Relaxed structures: BeCa on amorphous SiO2

The learned potential PET-MAD made the oxide and the electrode by melting and quenching. DFT then relaxed the atoms toward forces of 0.1 eV/Å.

A periodic stack of oxide and electrode (Be24Ca23O68Si34), relaxed in r2SCAN:
149
Lattice="10.5 0 0 0 10.5 0 0 0 24.8372" pbc="T T T"
O 7.049 6.576 0.12
O 2.433 6.51 0.37
O 5.294 4.566 0.57
Si 3.554 7.63 0.688
Si 5.03 3.009 0.913
O 9.198 3.074 0.948
O 6.514 2.353 1.028
Si 0.152 3.784 1.188
Si 6.01 5.894 1.159
O 7.928 8.747 1.318
O 1.378 2.756 1.441
O 4.838 6.967 1.425
Si 7.977 2.337 1.738
O 3.009 8.724 1.736
O 8.409 0.8 1.891
O 4.029 2.836 2.194
O 2.461 0.652 2.404
Si 2.518 2.255 2.469
O 10.49 4.7 2.507
O 6.835 5.486 2.5
Si 8.241 9.814 2.471
Si 2.751 9.682 2.989
O 7.752 3.066 3.178
O 9.617 9.396 3.176
O 7.069 9.842 3.604
Si 7.354 4.542 3.713
O 10.496 6.966 3.754
O 2.114 2.751 3.949
Si 10.243 5.395 3.928
O 1.562 9.079 3.89
O 3.988 9.826 4.027
Si 0.08 8.522 4.117
O 8.696 5.159 4.397
O 4.722 6.713 4.557
O 6.119 4.404 4.777
O 0.815 4.809 5.012
Si 2.025 3.731 5.21
Si 6.907 9.833 5.201
Si 4.856 5.257 5.311
O 3.481 4.447 5.401
Si 4.088 10.128 5.62
O 6.63 8.287 5.699
O 10.123 8.703 5.662
O 5.635 0.192 5.777
Si 5.2 7.535 5.913
O 8.192 10.478 5.95
O 2.992 0.639 6.18
O 0.315 0.69 6.192
O 4.113 8.65 6.37
Si 9.71 10.048 6.485
O 1.639 2.905 6.554
O 5.266 6.071 6.755
Si 1.659 1.246 7.058
O 9.455 9.768 8.039
Ca 0.125 3.993 8.342
Ca 7.179 0.282 8.448
Ca 5.926 4.938 8.925
Ca 9.056 7.753 9.024
Ca 3.429 1.931 9.642
Ca 0.195 0.374 9.756
Ca 2.492 7.139 9.805
Be 3.781 4.721 10.978
Ca 5.771 8.021 11.111
Be 3.353 9.776 11.135
Be 5.396 0.434 11.192
Ca 7.624 2.364 11.222
Be 7.979 9.873 11.222
Be 4.974 3.126 11.649
Ca 1.153 4.178 11.87
Ca 8.385 5.64 12.023
Be 5.451 5.302 12.271
Ca 0.322 8.284 12.262
Be 3.437 6.22 12.495
Be 3.116 8.372 12.703
Be 6.776 10.436 12.93
Be 5.371 1.543 13.026
Be 7.796 8.615 13.024
Be 4.658 9.783 13.031
Be 3.807 4.14 13.105
Ca 2.498 0.991 13.153
Be 5.932 3.6 13.527
Ca 9.571 0.962 13.558
Be 6.584 6.717 13.809
Be 4.568 7.446 13.845
Be 6.142 8.755 14.309
Be 4.953 5.418 14.436
Be 6.958 1.809 14.463
Be 5.493 0.266 14.753
Ca 1.96 6.255 14.898
Si 0.646 9.391 14.926
Be 7.506 10.218 14.925
Ca 8.894 7.494 15.431
Be 5.649 7.179 15.732
Ca 4.401 2.804 15.775
Ca 7.601 4.335 15.825
Ca 3.425 9.358 15.974
Be 6.299 9.269 16.377
Be 6.562 0.933 16.479
O 8.784 5.794 17.12
Ca 9.311 0.085 17.23
O 0.731 6.295 18.013
Si 9.921 5.445 18.238
O 0.901 1.347 18.305
O 10.325 3.822 18.283
O 2.876 9.797 18.282
Ca 7.398 7.422 18.383
Ca 2.444 7.381 18.848
Ca 5.135 0.22 18.929
O 9.183 8.907 18.856
Si 1.894 0.257 19.088
Si 0.116 2.531 19.167
O 9.197 1.813 19.509
O 8.993 5.639 19.627
O 2.954 1.267 19.905
O 0.876 9.887 20.038
Si 9.866 9.22 20.263
O 6.73 1.51 20.374
O 0.935 2.738 20.559
O 6.925 6.825 20.614
O 3.309 3.887 20.722
O 2.237 6.347 20.684
Si 5.224 7.228 20.7
Si 8.35 1.219 20.756
Si 2.515 2.513 20.916
Si 7.976 5.607 20.889
O 7.085 4.242 20.959
O 8.893 10.27 21.09
O 10.014 8.008 21.306
Si 6.77 2.773 21.517
Si 3.159 5.371 21.49
O 4.679 5.954 21.642
O 5.242 8.525 21.77
O 8.219 2.194 22.072
O 8.828 5.863 22.241
O 2.858 1.938 22.389
O 5.452 2.652 22.403
Si 9.714 7.175 22.653
O 2.565 5.029 22.998
O 4.698 0.183 23.066
Si 4.296 1.73 23.105
Si 5.082 9.121 23.247
O 0.619 6.808 23.323
O 8.879 8.033 23.75
O 6.481 9.046 24.047
Si 1.573 5.741 24.054
O 3.959 8.357 24.135
O 4.193 2.256 24.608
Si 7.593 8.094 24.713
O 0.576 4.67 24.758

A periodic stack of oxide and electrode (Be24Ca23O68Si34), relaxed in r2SCAN:
149
Lattice="10.5 0 0 0 10.5 0 0 0 26.1522" pbc="T T T"
O 6.46 9.142 0.098
O 5.855 2.056 0.367
Si 10.114 8.037 1.06
O 3.801 0.932 1.401
O 8.629 8.562 1.413
O 0.585 9.254 1.468
Si 7.203 9.321 1.527
O 7.198 0.43 1.894
Si 6.462 1.87 1.863
O 0.177 6.733 1.852
O 1.544 0.948 2.326
O 7.21 3.266 2.361
O 6.436 8.548 2.698
Si 0.587 10.249 2.714
Si 3.076 1.284 2.828
O 2.746 6.355 2.788
O 4.923 4.832 2.884
O 5.276 2.173 3.031
Si 1.145 6.153 3.028
O 9.599 0.224 3.191
O 0.862 4.574 3.207
Si 5.937 3.676 3.366
O 2.629 2.666 3.626
Si 3.986 5.872 3.745
O 3.698 0.216 3.897
O 1.219 9.574 4.051
O 10.338 2.455 4.214
Si 1.216 3.328 4.173
O 4.914 7.111 4.18
Si 6.301 7.935 4.181
O 0.755 6.895 4.406
Si 9.44 1.152 4.522
O 7.565 6.958 4.601
O 7.882 1.387 4.889
O 6.327 4.009 4.879
O 3.404 5.188 5.081
O 6.289 9.103 5.272
Si 3.944 0.226 5.502
Si 1.112 10.064 5.577
O 10.216 0.383 5.777
O 5.178 1.291 5.779
O 1.423 3.708 5.753
O 2.331 0.604 6.019
Si 0.699 7.14 5.985
Si 6.791 1.31 6.133
Si 8.109 6.759 6.132
O 9.65 7.137 6.385
O 1.22 8.664 6.395
O 4.183 9.42 6.387
Si 6.694 4.238 6.451
Si 2.599 4.733 6.485
O 8.055 5.16 6.52
O 1.689 6.167 6.812
O 7.144 0.027 7.049
O 7.028 2.702 6.968
Si 6.086 9.088 6.995
O 7.184 7.659 7.121
O 5.663 4.901 7.45
Ca 1.477 2.036 7.852
Ca 2.78 8.668 8.18
Ca 4.796 3.311 8.824
Ca 6.163 6.741 9.058
Ca 8.295 0.129 9.155
Be 5.318 9.441 9.16
Ca 8.83 4.256 9.425
Be 1.061 10.359 9.979
Be 3.481 0.184 10.177
Be 5.67 0.674 10.198
Be 10.25 8.63 10.42
Ca 1.94 5.785 10.703
Be 4.326 8.397 10.738
Be 6.7 2.472 10.783
Be 8.22 8.097 11.007
Be 6.472 9.335 11.014
Be 6.365 4.499 11.084
Be 9.671 6.63 11.107
Be 4.597 1.908 11.499
Be 7.727 6.057 11.481
Be 4.704 6.298 11.606
Be 4.309 4.103 11.688
Ca 1.758 2.2 11.845
Be 4.636 10.225 11.932
Be 6.438 0.918 12.148
Be 6.552 7.567 12.349
Ca 1.924 9.035 12.36
Ca 9.152 10.406 12.545
Be 5.863 3.062 12.838
Ca 8.643 3.534 12.774
Be 4.603 8.252 12.815
Be 6.196 5.376 12.98
Be 6.326 9.636 13.283
Ca 9.095 7.006 13.925
Be 6.884 1.309 14.116
Ca 3.315 5.244 14.092
Ca 4.114 1.071 14.496
Be 0.876 1.011 14.706
Ca 5.744 7.59 15.379
Ca 0.164 3.835 15.747
Ca 6.425 3.814 15.865
Ca 1.804 8.81 15.929
Ca 8.791 0.249 16.358
Ca 2.148 1.592 17.603
Ca 2.946 5.765 17.86
Ca 9.328 6.964 17.862
Ca 5.663 10.229 18.055
O 7.921 10.436 18.622
Si 1.083 9.353 18.782
O 1.146 0.492 19.479
O 7.667 7.987 19.51
O 10.04 8.938 19.508
Si 8.513 9.461 19.732
O 2.208 8.724 19.922
O 5.048 8.506 20.062
O 3.51 6.456 20.198
O 6.033 5.979 20.254
Si 6.392 7.563 20.413
Si 3.49 8.08 20.564
O 1.869 2.605 20.714
O 4.116 4.03 20.84
Si 1.355 1.07 20.96
Si 4.648 5.541 20.989
O 8.178 9.86 21.297
Si 2.756 3.592 21.638
O 2.362 0.272 22.017
O 0.102 0.912 22.04
O 6.766 7.819 21.966
O 1.939 4.935 22.09
O 3.469 8.17 22.186
O 4.784 5.98 22.545
Si 7.698 8.995 22.596
O 3.18 2.835 22.992
Si 1.155 0.257 23.157
O 8.947 8.307 23.345
Si 4.044 7.199 23.359
O 0.399 6.544 23.507
Si 1.645 5.507 23.602
O 0.812 9.294 23.749
O 6.79 9.794 23.684
Si 10.361 7.99 24.047
O 2.864 6.432 24.163
O 1.416 1.37 24.322
Si 2.339 2.723 24.378
O 4.915 8.077 24.391
O 1.512 4.141 24.517
Si 5.702 9.429 24.854
O 4.658 0.16 25.105
O 3.428 2.526 25.539
O 10.198 7.795 25.63
Si 4.414 1.399 26.143
